Relaxed structures: P213 PdGa(111) on Fm-3m Cu(111)

1 cell of PdGa(111) on 7 of Cu(111), with [1-10] along [2-31]; the film is strained by −3.4% and −3.4% in the plane and +4.1% along its normal. The learned potential PET-MAD placed the film on the substrate, for up to three pairs of terminations. DFT then relaxed up to 6 Å on each side of the interface, with the rest of the substrate held and the rest of the film rigid, and the same atoms of each slab alone.

The interface (42 Cu, 20 Ga and 20 Pd atoms), relaxed in r2SCAN+rVV10:
82
Lattice="-1.262 6.5574 0 -5.0479 -4.3716 0 0 0 40.32" pbc="T T F"
Cu -5.047 -1.462 7.375
Cu -2.523 -1.462 7.375
Cu -3.785 0.724 7.375
Cu -1.261 0.724 7.375
Cu -5.047 2.91 7.375
Cu -2.523 2.91 7.375
Cu -1.261 5.095 7.375
Cu -5.048 -2.92 9.402
Cu -3.786 -0.734 9.402
Cu -1.262 -0.734 9.402
Cu -5.048 1.452 9.402
Cu -2.524 1.452 9.402
Cu -3.786 3.638 9.402
Cu -1.262 3.638 9.402
Cu -3.781 -2.184 11.435
Cu -5.043 0.002 11.435
Cu -2.519 0.002 11.435
Cu -6.305 2.188 11.435
Cu -3.781 2.188 11.435
Cu -1.257 2.188 11.435
Cu -2.519 4.374 11.435
Cu -5.042 -1.477 13.472
Cu -2.528 -1.458 13.464
Cu -3.801 0.746 13.507
Cu -1.286 0.731 13.473
Cu -5.062 2.895 13.504
Cu -2.515 2.93 13.472
Cu -1.243 5.101 13.505
Cu -5.095 -2.977 15.533
Cu -3.794 -0.729 15.486
Cu -1.25 -0.733 15.482
Cu -2.544 1.519 15.531
Cu -3.786 3.625 15.482
Cu -1.189 3.618 15.528
Cu -5.048 1.447 15.732
Cu -3.829 -2.246 17.406
Cu -2.539 0.065 17.404
Cu -2.442 4.348 17.403
Cu -1.254 2.18 17.669
Cu -4.992 -0.027 17.849
Cu -3.783 2.233 17.84
Cu -1.3 6.521 17.848
Ga -2.511 -1.463 19.208
Pd -4.7 -2.597 19.843
Pd -2.408 1.001 19.837
Pd -1.7 3.77 19.842
Ga -4.481 -0.107 20.674
Ga -3.97 2.715 20.672
Ga -1.615 6.12 20.669
Pd -2.513 -1.463 21.671
Ga -1.258 2.182 21.833
Pd -4.263 -3.51 22.729
Pd -3.423 1.076 22.727
Pd -1.137 4.615 22.729
Ga -4.161 -1.137 23.687
Ga -1.422 -0.201 23.693
Ga -3.24 3.513 23.691
Pd -1.256 2.181 24.454
Ga -5.048 1.446 24.737
Pd -3.679 -2.678 25.684
Pd -2.994 0.136 25.684
Pd -2.161 4.695 25.684
Ga -5.227 -0.943 26.602
Ga -0.719 0.613 26.602
Ga -2.888 2.486 26.601
Pd -5.05 1.448 27.374
Ga -2.524 -1.468 27.675
Pd -4.682 -2.57 28.587
Pd -2.401 0.956 28.587
Pd -1.75 3.773 28.589
Ga -4.507 -0.113 29.546
Ga -3.969 2.693 29.544
Ga -1.619 6.13 29.542
Pd -2.523 -1.468 30.271
Ga -1.26 2.176 30.547
Pd -4.266 -3.51 31.52
Pd -3.418 1.065 31.52
Pd -1.14 4.603 31.52
Ga -4.149 -1.111 32.493
Ga -1.4 -0.235 32.486
Ga -3.273 3.501 32.483
Pd -1.259 2.175 33.02

The strained slab of P213 PdGa(111) alone (20 Ga and 20 Pd atoms), relaxed in r2SCAN+rVV10:
40
Lattice="-1.262 6.5574 0 -5.0479 -4.3716 0 0 0 28" pbc="T T F"
Ga -2.516 -1.456 7.007
Pd -4.664 -2.487 7.909
Pd -2.32 0.925 7.898
Pd -1.804 3.754 7.905
Ga -4.511 -0.052 8.611
Ga -3.987 2.66 8.612
Ga -1.552 6.133 8.62
Pd -2.507 -1.462 9.621
Ga -1.249 2.185 9.841
Pd -4.242 -3.514 10.724
Pd -3.426 1.065 10.721
Pd -1.133 4.626 10.722
Ga -4.142 -1.144 11.665
Ga -1.422 -0.203 11.67
Ga -3.233 3.522 11.672
Pd -1.248 2.183 12.424
Ga -5.041 1.451 12.722
Pd -3.671 -2.672 13.669
Pd -2.987 0.141 13.669
Pd -2.154 4.7 13.669
Ga -5.22 -0.938 14.586
Ga -0.711 0.619 14.587
Ga -2.881 2.491 14.586
Pd -5.042 1.453 15.36
Ga -2.517 -1.463 15.66
Pd -4.675 -2.565 16.572
Pd -2.394 0.961 16.572
Pd -1.743 3.778 16.574
Ga -4.5 -0.107 17.531
Ga -3.962 2.698 17.529
Ga -1.612 6.136 17.527
Pd -2.515 -1.463 18.256
Ga -1.253 2.182 18.532
Pd -4.259 -3.505 19.505
Pd -3.41 1.071 19.505
Pd -1.133 4.608 19.505
Ga -4.142 -1.106 20.479
Ga -1.393 -0.23 20.471
Ga -3.266 3.506 20.468
Pd -1.252 2.18 21.005

The interface (42 Cu, 20 Ga and 20 Pd atoms), relaxed in r2SCAN+rVV10:
82
Lattice="-1.262 6.5574 0 -5.0479 -4.3716 0 0 0 38.4" pbc="T T F"
Cu -5.047 -1.462 6.539
Cu -2.523 -1.462 6.539
Cu -3.785 0.724 6.539
Cu -1.261 0.724 6.539
Cu -5.047 2.91 6.539
Cu -2.523 2.91 6.539
Cu -1.261 5.095 6.539
Cu -5.048 -2.92 8.566
Cu -3.786 -0.734 8.566
Cu -1.262 -0.734 8.566
Cu -5.048 1.452 8.566
Cu -2.524 1.452 8.566
Cu -3.786 3.638 8.566
Cu -1.262 3.638 8.566
Cu -3.781 -2.184 10.599
Cu -5.043 0.002 10.599
Cu -2.519 0.002 10.599
Cu -6.305 2.188 10.599
Cu -3.781 2.188 10.599
Cu -1.257 2.188 10.599
Cu -2.519 4.374 10.599
Cu -2.527 -1.45 12.634
Cu -1.266 0.733 12.647
Cu -2.529 2.926 12.646
Cu -5.049 -1.451 12.651
Cu -3.789 0.738 12.655
Cu -5.055 2.922 12.658
Cu -1.264 5.104 12.655
Cu -5.083 -2.914 14.71
Cu -3.777 -0.722 14.685
Cu -1.267 -0.734 14.682
Cu -5.049 1.463 14.708
Cu -2.515 1.496 14.694
Cu -1.242 3.624 14.708
Cu -3.793 3.661 14.685
Cu -3.86 -2.214 16.699
Cu -5.002 -0.026 16.74
Cu -0.053 -0.002 16.735
Cu -2.51 0.104 16.673
Cu -3.761 2.25 16.726
Cu -2.449 4.332 16.692
Cu -1.255 2.202 17.036
Pd -2.509 -1.412 18.596
Ga -5.037 1.498 18.627
Pd -5.178 -0.943 19.286
Pd -0.769 0.661 19.285
Pd -2.85 2.598 19.279
Ga -3.675 -2.71 20.327
Ga -3.056 0.246 20.331
Ga -2.071 4.787 20.329
Pd -5.04 1.504 21.173
Ga -1.253 2.237 21.34
Pd -4.14 -1.027 22.298
Pd -1.369 -0.19 22.299
Pd -3.296 3.549 22.298
Ga -4.316 -3.47 23.248
Ga -3.399 1.185 23.249
Ga -1.086 4.623 23.251
Pd -1.251 2.241 24
Ga -2.51 -1.402 24.301
Pd -0.349 -0.278 25.249
Pd -4.565 -0.092 25.248
Pd -3.881 2.723 25.249
Ga -4.672 -2.44 26.166
Ga -2.331 0.989 26.165
Ga -1.793 3.806 26.166
Pd -2.511 -1.401 26.963
Ga -5.035 1.515 27.222
Pd -5.168 -0.91 28.163
Pd -0.76 0.657 28.163
Pd -2.867 2.613 28.163
Ga -3.592 -2.638 29.09
Ga -3.044 0.157 29.09
Ga -2.157 4.841 29.095
Pd -5.034 1.517 29.776
Ga -1.248 2.249 30.239
Pd -4.138 -1.007 31.106
Pd -1.364 -0.178 31.107
Pd -3.295 3.561 31.107
Ga -4.376 -3.389 31.921
Ga -3.307 1.219 31.918
Ga -1.112 4.549 31.926

The strained slab of P213 PdGa(111) alone (20 Ga and 20 Pd atoms), relaxed in r2SCAN+rVV10:
40
Lattice="-1.262 6.5574 0 -5.0479 -4.3716 0 0 0 26.88" pbc="T T F"
Pd -2.527 -1.393 6.708
Ga -5.045 1.526 6.732
Pd -5.205 -0.852 7.664
Pd -0.72 0.654 7.672
Pd -2.916 2.572 7.663
Ga -3.65 -2.652 8.535
Ga -3.057 0.21 8.538
Ga -2.137 4.819 8.536
Pd -5.053 1.525 9.433
Ga -1.267 2.256 9.632
Pd -3.32 3.574 10.549
Pd -4.143 -1.003 10.55
Pd -1.383 -0.187 10.55
Ga -4.33 -3.459 11.509
Ga -3.418 1.207 11.504
Ga -1.094 4.638 11.506
Pd -1.263 2.253 12.255
Ga -2.523 -1.39 12.556
Pd -0.362 -0.266 13.504
Pd -4.577 -0.08 13.504
Pd -3.893 2.735 13.504
Ga -4.685 -2.428 14.421
Ga -2.343 1.001 14.42
Ga -1.806 3.818 14.421
Pd -2.523 -1.389 15.219
Ga -5.047 1.527 15.477
Pd -5.181 -0.898 16.418
Pd -0.773 0.669 16.418
Pd -2.88 2.625 16.418
Ga -3.605 -2.626 17.346
Ga -3.056 0.169 17.345
Ga -2.17 4.853 17.35
Pd -5.046 1.529 18.031
Ga -1.26 2.261 18.494
Pd -4.15 -0.995 19.361
Pd -1.377 -0.166 19.362
Pd -3.308 3.573 19.362
Ga -4.388 -3.377 20.176
Ga -3.319 1.231 20.173
Ga -1.124 4.561 20.181

The interface (42 Cu, 20 Ga and 20 Pd atoms), relaxed in r2SCAN+rVV10:
82
Lattice="-1.262 6.5574 0 -5.0479 -4.3716 0 0 0 40.32" pbc="T T F"
Cu -5.047 -1.462 7.233
Cu -2.523 -1.462 7.233
Cu -3.785 0.724 7.233
Cu -1.261 0.724 7.233
Cu -5.047 2.91 7.233
Cu -2.523 2.91 7.233
Cu -1.261 5.095 7.233
Cu -5.048 -2.92 9.261
Cu -3.786 -0.734 9.261
Cu -1.262 -0.734 9.261
Cu -5.048 1.452 9.261
Cu -2.524 1.452 9.261
Cu -3.786 3.638 9.261
Cu -1.262 3.638 9.261
Cu -3.781 -2.184 11.293
Cu -5.043 0.002 11.293
Cu -2.519 0.002 11.293
Cu -6.305 2.188 11.293
Cu -3.781 2.188 11.293
Cu -1.257 2.188 11.293
Cu -2.519 4.374 11.293
Cu -5.04 -1.449 13.338
Cu -5.049 2.912 13.329
Cu -2.519 2.9 13.336
Cu -1.279 5.1 13.34
Cu -2.527 -1.456 13.355
Cu -3.786 0.729 13.354
Cu -1.264 0.721 13.356
Cu -5.034 -2.907 15.364
Cu -3.766 -0.717 15.431
Cu -1.286 -0.733 15.443
Cu -5.072 1.446 15.365
Cu -2.514 1.423 15.429
Cu -3.768 3.615 15.358
Cu -1.257 3.633 15.372
Cu -5.055 -4.315 17.401
Cu -3.709 -2.22 17.369
Cu -5.048 0.009 17.417
Cu -3.839 2.127 17.374
Cu -1.23 2.167 17.403
Cu -2.538 4.333 17.419
Cu -2.517 -0.009 17.775
Pd -4.826 -1.508 19.497
Pd -2.619 2.663 19.5
Pd -1.361 5.229 19.509
Ga -2.474 -1.716 20.098
Ga -3.97 0.732 20.116
Ga -1.1 0.808 20.11
Pd -5.038 2.861 21.064
Ga -1.255 3.584 21.443
Pd -3.858 -1.018 22.243
Pd -1.013 -0.737 22.243
Pd -2.679 1.588 22.244
Ga -5.25 -2.93 23.154
Ga -4.971 1.199 23.154
Ga -3.634 3.752 23.158
Pd -1.25 3.588 23.985
Ga -2.515 -0.053 24.24
Pd -3.937 -2.031 25.175
Pd -3.519 2.167 25.175
Pd -1.355 6.264 25.175
Ga -4.908 0.111 26.092
Ga -1.179 1.939 26.092
Ga -2.725 4.353 26.092
Pd -2.515 -0.051 26.865
Ga -5.04 2.862 27.166
Pd -4.788 -1.491 28.082
Pd -2.63 2.636 28.083
Pd -1.396 5.259 28.084
Ga -2.436 -1.705 29.034
Ga -3.986 0.704 29.031
Ga -1.128 0.843 29.031
Pd -5.042 2.861 29.764
Ga -1.256 3.591 30.047
Pd -3.874 -1.013 31.019
Pd -1.011 -0.743 31.021
Pd -2.676 1.602 31.022
Ga -5.21 -2.954 32.023
Ga -4.973 1.25 32.025
Ga -3.686 3.73 32.033
Pd -1.257 3.589 32.506
Ga -2.524 -0.055 33.168

The strained slab of P213 PdGa(111) alone (20 Ga and 20 Pd atoms), relaxed in r2SCAN+rVV10:
40
Lattice="-1.262 6.5574 0 -5.0479 -4.3716 0 0 0 26.88" pbc="T T F"
Pd -4.854 -1.525 6.596
Pd -2.612 2.677 6.6
Pd -1.357 5.197 6.596
Ga -2.478 -1.711 7.201
Ga -3.966 0.716 7.198
Ga -1.122 0.785 7.196
Pd -5.043 2.848 8.133
Ga -1.253 3.576 8.489
Pd -3.859 -1.016 9.364
Pd -1.029 -0.762 9.37
Pd -2.663 1.565 9.365
Ga -5.234 -2.95 10.233
Ga -4.973 1.199 10.235
Ga -3.645 3.727 10.24
Pd -1.251 3.572 11.042
Ga -2.522 -0.07 11.355
Pd -3.943 -2.046 12.267
Pd -3.525 2.153 12.266
Pd -1.361 6.25 12.267
Ga -4.913 0.096 13.183
Ga -1.185 1.924 13.184
Ga -2.731 4.338 13.184
Pd -2.521 -0.065 13.957
Ga -5.045 2.847 14.257
Pd -4.794 -1.506 15.174
Pd -2.635 2.622 15.175
Pd -1.401 5.244 15.175
Ga -2.442 -1.719 16.125
Ga -3.992 0.689 16.123
Ga -1.133 0.828 16.122
Pd -5.047 2.847 16.856
Ga -1.262 3.576 17.139
Pd -3.879 -1.028 18.111
Pd -1.017 -0.758 18.113
Pd -2.682 1.587 18.113
Ga -5.215 -2.968 19.114
Ga -4.979 1.235 19.116
Ga -3.692 3.715 19.124
Pd -1.263 3.574 19.598
Ga -2.529 -0.069 20.259
